Relaxed crystal structures

Hf2TaFe8Al (P-4m2), relaxed in revTPSS:
{"group": "P-4m2", "cell": {"a": 4.805, "c": 6.77}, "sites": [["Al", "1a", 0, 0, 0], ["Ta", "1c", 0.5, 0.5, 0.5], ["Hf", "2g", 0, 0.5, 0.2419], ["Fe", "4j", 0.2499, 0, 0.3752], ["Fe", "4k", 0.2497, 0.5, 0.874]]}
